Relaxed structures: I4/mmm La2O2Te(101) on P-4m2 AlGaAs2(100) [zincblende (110)]

4 cells of La2O2Te(101) on 5 of AlGaAs2(100), with [11-1] along [011]; the film is strained by +3.6% and −3.0% in the plane and +0.1% along its normal. The learned potential PET-MAD placed the film on the substrate, for up to three pairs of terminations. DFT then relaxed up to 6 Å on each side of the interface, with the rest of the substrate held and the rest of the film rigid, and the same atoms of each slab alone.

The interface (30 Al, 60 As, 30 Ga, 40 La, 40 O and 20 Te atoms), relaxed in r2SCAN+rVV10:
220
Lattice="3.9959 5.6719 0 -11.9877 11.3438 0 0 0 57.6" pbc="T T F"
As -2.001 4.082 7.198
As 1.995 4.082 7.198
As -9.993 9.754 7.198
As -5.997 9.754 7.198
As -2.001 9.754 7.198
Ga -3.999 5.254 7.89
Ga -0.003 5.254 7.89
Ga -7.995 10.925 7.89
Ga -3.999 10.925 7.89
Ga -7.995 16.597 7.89
Al -1.998 2.846 9.33
Al 1.998 2.847 9.33
Al -5.994 8.518 9.33
Al -1.998 8.518 9.33
Al -5.994 14.19 9.33
As -0.002 1.431 9.447
As -3.998 7.103 9.447
As -0.002 7.103 9.447
As -7.994 12.775 9.447
As -3.998 12.775 9.447
As -1.995 4.216 11.402
As 2.001 4.216 11.402
Ga -3.992 5.654 11.445
Ga 0.004 5.654 11.445
As -9.987 9.888 11.402
As -5.991 9.888 11.402
As -1.995 9.888 11.402
Ga -7.988 11.325 11.445
Ga -3.992 11.325 11.445
Ga -7.988 16.997 11.445
As 0 1.421 13.424
Al -1.998 2.836 13.424
Al 1.998 2.836 13.424
As -3.996 7.093 13.424
As 0 7.093 13.424
Al -5.994 8.508 13.424
Al -1.998 8.508 13.424
As -7.992 12.765 13.424
As -3.996 12.765 13.424
Al -5.994 14.18 13.424
Ga 0 0 15.422
As -1.998 4.251 15.422
As 1.998 4.251 15.422
Ga -3.996 5.672 15.422
Ga 0 5.672 15.422
As -9.99 9.923 15.422
As -5.994 9.923 15.422
As -1.998 9.923 15.422
Ga -7.992 11.344 15.422
Ga -3.996 11.344 15.422
As 0 1.421 17.419
Al -1.998 2.836 17.419
Al 1.998 2.836 17.419
As -3.996 7.093 17.419
As 0 7.093 17.419
Al -5.994 8.508 17.419
Al -1.998 8.508 17.419
As -7.992 12.765 17.419
As -3.996 12.765 17.419
Al -5.994 14.18 17.419
Ga 0 0 19.417
As -1.998 4.251 19.417
As 1.998 4.251 19.417
Ga -3.996 5.672 19.417
Ga 0 5.672 19.417
As -9.99 9.923 19.417
As -5.994 9.923 19.417
As -1.998 9.923 19.417
Ga -7.992 11.344 19.417
Ga -3.996 11.344 19.417
As 0 1.421 21.415
Al -1.998 2.836 21.415
Al 1.998 2.836 21.415
As -3.996 7.093 21.415
As 0 7.093 21.415
Al -5.994 8.508 21.415
Al -1.998 8.508 21.415
As -7.992 12.765 21.415
As -3.996 12.765 21.415
Al -5.994 14.18 21.415
Ga 0 0 23.413
As -1.998 4.251 23.413
As 1.998 4.251 23.413
Ga -3.996 5.672 23.413
Ga 0 5.672 23.413
As -9.99 9.923 23.413
As -5.994 9.923 23.413
As -1.998 9.923 23.413
Ga -7.992 11.344 23.413
Ga -3.996 11.344 23.413
As -0.006 1.368 25.421
Al -1.985 2.809 25.385
Al 1.983 2.817 25.447
As -4.006 7.106 25.41
As 0.004 7.073 25.41
Al -6.011 8.535 25.415
Al -1.994 8.512 25.399
As -8.013 12.729 25.438
As -4.011 12.772 25.417
Al -6.023 14.176 25.419
As -1.982 4.283 27.371
Ga 0.089 5.59 27.367
Ga -3.983 5.686 27.408
As -6.044 9.988 27.413
As -2.043 10.023 27.364
Ga -8.05 16.929 27.417
As 2.001 4.1 27.543
As -10.018 9.864 27.47
Ga -8.084 11.409 27.54
Ga -4.052 11.448 27.498
Al -6.049 8.123 28.938
Al -2.035 8.209 28.919
Al -1.954 2.494 28.979
Al -6.059 13.705 29.11
As -0.019 1.221 29.436
As -0.023 7.013 29.352
As -4.006 6.946 29.536
As -8.045 12.511 29.721
As -3.987 12.579 29.736
Al -10.049 14.013 29.668
Te 1.309 3.634 32.034
La -7.955 9.915 32.316
La -7.964 16.988 32.342
La -0.073 6.909 32.426
La -4.019 8.383 32.427
O -1.719 8.56 32.573
O -5.663 10.008 32.558
O -9.651 11.416 32.615
O 2.198 7.028 32.75
Te -6.729 13.965 33.525
Te -2.616 5.299 33.607
Te -6.69 6.842 33.595
O -7.755 10.482 34.515
O 0.237 0.589 34.558
O 0.174 7.621 34.607
O -3.774 9.069 34.57
La -9.365 12.213 34.744
La -1.479 2.279 34.805
La -1.42 9.411 34.76
La -5.394 10.833 34.752
La -4.366 7.475 36.211
La -8.31 8.879 36.181
La -8.261 15.993 36.219
La -0.423 6.076 36.254
O 2.004 6.344 36.475
O -1.983 7.835 36.521
O -5.965 9.264 36.503
O -9.948 10.672 36.502
Te 0.922 2.971 37.49
Te -3.074 4.389 37.49
Te -3.074 11.478 37.49
Te -7.07 12.896 37.49
O -0.16 6.591 38.474
O -4.156 8.009 38.474
O -8.152 9.427 38.474
O -8.152 16.517 38.474
La 2.196 6.914 38.815
La -1.8 8.332 38.815
La -5.796 9.75 38.815
La -9.792 11.168 38.815
La -0.701 4.957 40.091
La -4.697 6.375 40.091
La -4.697 13.465 40.091
La -8.693 14.883 40.091
O 1.65 5.284 40.432
O -2.346 6.702 40.432
O -6.342 8.12 40.432
O -6.342 15.21 40.432
Te 0.562 1.821 41.417
Te 0.562 8.911 41.417
Te -3.434 10.329 41.417
Te -7.43 11.747 41.417
O -0.52 5.442 42.402
O -4.516 6.86 42.402
O -8.512 8.277 42.402
O -8.512 15.367 42.402
La 1.836 5.764 42.742
La -2.16 7.182 42.742
La -6.156 8.6 42.742
La -10.152 10.018 42.742
La -1.062 3.808 44.018
La -5.058 5.226 44.018
La -5.057 12.316 44.018
La -9.053 13.733 44.018
O 1.29 4.134 44.359
O -2.706 5.552 44.359
O -6.702 6.97 44.359
O -6.702 14.06 44.359
Te 0.202 0.671 45.344
Te 0.202 7.761 45.344
Te -3.794 9.179 45.344
Te -7.79 10.597 45.344
O -0.891 4.314 46.317
O -4.886 5.732 46.317
O -4.886 12.822 46.317
O -8.882 14.239 46.317
La 1.484 4.678 46.604
La -2.512 6.096 46.604
La -6.508 7.513 46.604
La -6.508 14.603 46.604
La -1.452 2.703 48.002
La -1.452 9.793 48.002
La -5.448 11.21 48.002
La -9.444 12.629 48.002
O 0.917 3.063 48.238
O -3.079 4.481 48.238
O -3.079 11.571 48.238
O -7.075 12.989 48.238
Te -0.146 6.759 49.346
Te -4.142 8.177 49.346
Te -8.138 9.595 49.346
Te -8.138 16.685 49.346
O -1.171 3.532 50.177
O -5.167 4.95 50.177
O -5.167 12.04 50.177
O -9.163 13.457 50.177
La 1.139 3.7 50.338
La -2.857 5.118 50.338
La -6.853 6.536 50.338
La -6.853 13.626 50.338

The strained slab of I4/mmm La2O2Te(101) alone (40 La, 40 O and 20 Te atoms), relaxed in r2SCAN+rVV10:
100
Lattice="3.9959 5.6719 0 -11.9877 11.3438 0 0 0 32" pbc="T T F"
La -0.059 6.943 7.049
La -4.055 8.361 7.049
La -8.051 9.778 7.049
La -8.051 16.868 7.049
O 2.25 7.112 7.185
O -1.746 8.53 7.185
O -5.742 9.948 7.185
O -9.738 11.366 7.185
Te 1.23 3.932 8.113
Te -2.766 5.35 8.113
Te -6.762 6.768 8.113
Te -6.762 13.858 8.113
O 0.167 0.509 9.145
O 0.167 7.599 9.145
O -3.829 9.017 9.145
O -7.825 10.435 9.145
La -1.459 2.283 9.375
La -1.459 9.373 9.375
La -5.455 10.791 9.375
La -9.451 12.209 9.375
La -0.401 5.983 10.792
La -4.397 7.401 10.792
La -8.393 8.819 10.792
La -8.393 15.909 10.792
O 1.974 6.35 11.088
O -2.022 7.768 11.088
O -6.018 9.186 11.088
O -10.013 10.604 11.088
Te 0.871 2.895 12.073
Te -3.125 4.313 12.073
Te -3.125 11.403 12.073
Te -7.121 12.821 12.073
O -0.211 6.516 13.058
O -4.207 7.934 13.058
O -8.203 9.352 13.058
O -8.203 16.442 13.058
La 2.144 6.839 13.398
La -1.852 8.257 13.398
La -5.848 9.675 13.398
La -9.843 11.093 13.398
La -0.753 4.882 14.674
La -4.749 6.3 14.674
La -4.749 13.39 14.674
La -8.745 14.808 14.674
O 1.598 5.209 15.015
O -2.398 6.627 15.015
O -6.394 8.045 15.015
O -6.394 15.135 15.015
Te 0.51 1.746 16
Te 0.51 8.835 16
Te -3.485 10.253 16
Te -7.481 11.671 16
O -0.571 5.366 16.985
O -4.567 6.784 16.985
O -8.563 8.202 16.985
O -8.563 15.292 16.985
La 1.784 5.689 17.325
La -2.212 7.107 17.325
La -6.207 8.525 17.325
La -10.203 9.943 17.325
La -1.113 3.732 18.602
La -5.109 5.15 18.602
La -5.109 12.24 18.602
La -9.105 13.658 18.602
O 1.238 4.059 18.942
O -2.758 5.477 18.942
O -6.754 6.895 18.942
O -6.754 13.985 18.942
Te 0.15 0.596 19.928
Te 0.15 7.686 19.928
Te -3.845 9.103 19.928
Te -7.841 10.521 19.928
O -0.942 4.239 20.9
O -4.938 5.657 20.9
O -4.938 12.746 20.9
O -8.934 14.164 20.9
La 1.432 4.602 21.187
La -2.563 6.02 21.187
La -6.559 7.438 21.187
La -6.559 14.528 21.187
La -1.504 2.627 22.586
La -1.504 9.717 22.586
La -5.499 11.135 22.586
La -9.495 12.553 22.586
O 0.865 2.988 22.821
O -3.131 4.406 22.821
O -3.131 11.495 22.821
O -7.127 12.913 22.821
Te -0.197 6.684 23.93
Te -4.193 8.102 23.93
Te -8.189 9.52 23.93
Te -8.189 16.61 23.93
O -1.222 3.456 24.76
O -1.222 10.546 24.76
O -5.218 11.964 24.76
O -9.214 13.382 24.76
La 1.088 3.625 24.921
La -2.908 5.043 24.921
La -2.908 12.133 24.921
La -6.904 13.55 24.921

The interface (30 Al, 60 As, 30 Ga, 40 La, 40 O and 20 Te atoms), relaxed in r2SCAN+rVV10:
220
Lattice="3.9959 5.6719 0 -11.9877 11.3438 0 0 0 57.6" pbc="T T F"
As -0.009 1.241 7.184
As -4.005 6.913 7.184
As -0.009 6.913 7.184
As -8.001 12.585 7.184
As -4.005 12.585 7.184
Al -2.006 2.427 7.841
Al -6.002 8.099 7.841
Al -2.006 8.099 7.841
Al -9.998 13.771 7.841
Al -6.002 13.771 7.841
Ga 0 0.022 9.331
Ga -3.996 5.694 9.331
Ga 0 5.694 9.331
Ga -7.992 11.366 9.331
Ga -3.996 11.366 9.331
As -1.999 4.26 9.423
As 1.997 4.26 9.423
As -9.991 9.932 9.423
As -5.995 9.932 9.423
As -1.999 9.932 9.423
As -0.003 1.405 11.398
Al -2 2.828 11.423
As -3.999 7.076 11.398
As -0.003 7.076 11.398
Al -5.996 8.499 11.423
Al -2 8.499 11.423
As -7.995 12.748 11.398
As -3.999 12.748 11.398
Al -9.992 14.171 11.423
Al -5.996 14.171 11.423
Ga 0 0 13.409
As -1.998 4.251 13.409
As 1.998 4.251 13.409
Ga -3.996 5.672 13.409
Ga 0 5.672 13.409
As -9.99 9.923 13.409
As -5.994 9.923 13.409
As -1.998 9.923 13.409
Ga -7.992 11.344 13.409
Ga -3.996 11.344 13.409
As 0 1.421 15.407
Al -1.998 2.836 15.407
Al 1.998 2.836 15.407
As -3.996 7.093 15.407
As 0 7.093 15.407
Al -5.994 8.508 15.407
Al -1.998 8.508 15.407
As -7.992 12.765 15.407
As -3.996 12.765 15.407
Al -5.994 14.18 15.407
Ga 0 0 17.405
As -1.998 4.251 17.405
As 1.998 4.251 17.405
Ga -3.996 5.672 17.405
Ga 0 5.672 17.405
As -9.99 9.923 17.405
As -5.994 9.923 17.405
As -1.998 9.923 17.405
Ga -7.992 11.344 17.405
Ga -3.996 11.344 17.405
As 0 1.421 19.402
Al -1.998 2.836 19.402
Al 1.998 2.836 19.402
As -3.996 7.093 19.402
As 0 7.093 19.402
Al -5.994 8.508 19.402
Al -1.998 8.508 19.402
As -7.992 12.765 19.402
As -3.996 12.765 19.402
Al -5.994 14.18 19.402
Ga 0 0 21.401
As -1.998 4.251 21.401
As 1.998 4.251 21.401
Ga -3.996 5.672 21.401
Ga 0 5.672 21.401
As -9.99 9.923 21.401
As -5.994 9.923 21.401
As -1.998 9.923 21.401
Ga -7.992 11.344 21.401
Ga -3.996 11.344 21.401
As 0 1.421 23.398
Al -1.998 2.836 23.398
Al 1.998 2.836 23.398
As -3.996 7.093 23.398
As 0 7.093 23.398
Al -5.994 8.508 23.398
Al -1.998 8.508 23.398
As -7.992 12.765 23.398
As -3.996 12.765 23.398
Al -5.994 14.18 23.398
As -1.997 4.209 25.434
As 1.992 4.234 25.432
Ga -3.98 5.642 25.377
Ga -0.005 5.661 25.393
Ga 3.981 5.681 25.395
As -10.001 9.919 25.409
As -5.997 9.913 25.395
As -1.992 9.889 25.419
Ga -8.002 11.344 25.384
Ga -3.985 11.316 25.363
As -3.991 12.795 27.339
As -0.007 1.459 27.401
As -3.965 7.057 27.398
As 0.004 7.06 27.427
Al -5.956 8.478 27.385
As -8.022 12.832 27.364
Al -5.995 14.204 27.437
Al -2.023 2.866 27.521
Al 1.969 2.929 27.538
Al -1.98 8.497 27.46
Ga -8.011 10.99 28.897
Ga -3.964 11.003 28.93
Ga -8.028 16.606 28.926
Ga -0.001 5.207 29.016
Ga -3.948 5.265 29.042
As -5.986 9.805 29.416
As -9.987 9.758 29.555
As -2.002 9.788 29.55
As -1.996 4.032 29.71
As 2.014 4.081 29.75
La 1.978 6.995 32.441
La -2.058 8.338 32.505
La -10.028 11.161 32.519
O 0.282 1.424 32.645
La -6.07 9.675 32.575
O 0.253 8.511 32.687
O -3.769 9.896 32.738
O -7.733 11.32 32.69
Te -0.718 5.289 33.533
Te -4.737 6.642 33.513
Te -8.742 15.261 33.641
Te -4.763 13.798 33.66
O -1.817 1.885 34.603
O -1.826 8.964 34.652
O -5.828 10.395 34.7
O -9.815 11.821 34.662
La 0.548 2.229 34.855
La -3.457 3.644 34.854
La -3.463 10.734 34.882
La -7.449 12.153 34.882
La 1.615 5.955 36.267
La -2.388 7.363 36.287
La -6.4 8.777 36.306
La -10.388 10.203 36.288
O -0.024 0.645 36.588
O -0.016 7.718 36.581
O -4.016 9.118 36.594
O -8.017 10.554 36.603
Te -1.124 4.268 37.573
Te -5.12 5.686 37.573
Te -5.12 12.776 37.573
Te -9.116 14.194 37.573
O 1.79 6.471 38.558
O -2.206 7.889 38.558
O -6.202 9.307 38.558
O -10.198 10.725 38.558
La 0.15 1.122 38.898
La 0.15 8.212 38.898
La -3.846 9.63 38.898
La -7.842 11.048 38.898
La 1.248 4.837 40.174
La -2.748 6.255 40.174
La -6.744 7.673 40.174
La -6.744 14.763 40.174
O 3.599 5.164 40.515
O -0.396 6.582 40.515
O -4.392 8 40.515
O -8.388 9.418 40.515
Te -1.484 3.118 41.5
Te -1.484 10.208 41.5
Te -5.48 11.626 41.5
Te -9.476 13.044 41.5
O 1.43 5.321 42.485
O -2.566 6.739 42.485
O -6.562 8.157 42.485
O -6.562 15.247 42.485
La 3.786 5.644 42.825
La -0.21 7.062 42.825
La -4.206 8.48 42.825
La -8.202 9.898 42.825
La 0.888 3.687 44.101
La -3.108 5.105 44.101
La -3.108 12.195 44.101
La -7.104 13.613 44.101
O -0.757 5.432 44.442
O -4.753 6.85 44.442
O -4.752 13.94 44.442
O -8.748 15.358 44.442
Te -1.844 1.968 45.427
Te -1.844 9.058 45.427
Te -5.84 10.476 45.427
Te -9.836 11.894 45.427
O 1.059 4.193 46.4
O -2.937 5.611 46.4
O -6.933 7.029 46.4
O -6.933 14.119 46.4
La -0.562 5.975 46.687
La -4.558 7.393 46.687
La -8.554 8.811 46.687
La -8.554 15.901 46.687
La 0.498 2.582 48.085
La -3.498 4 48.085
La -3.498 11.09 48.085
La -7.494 12.508 48.085
O -1.13 4.36 48.321
O -5.125 5.778 48.321
O -5.125 12.868 48.321
O -9.121 14.286 48.321
Te 1.804 6.639 49.429
Te -2.192 8.057 49.429
Te -6.188 9.475 49.429
Te -10.184 10.893 49.429
O 0.779 3.411 50.26
O -3.217 4.829 50.26
O -3.217 11.919 50.26
O -7.213 13.337 50.26
La -0.907 4.997 50.42
La -4.903 6.415 50.42
La -4.903 13.505 50.42
La -8.899 14.923 50.42
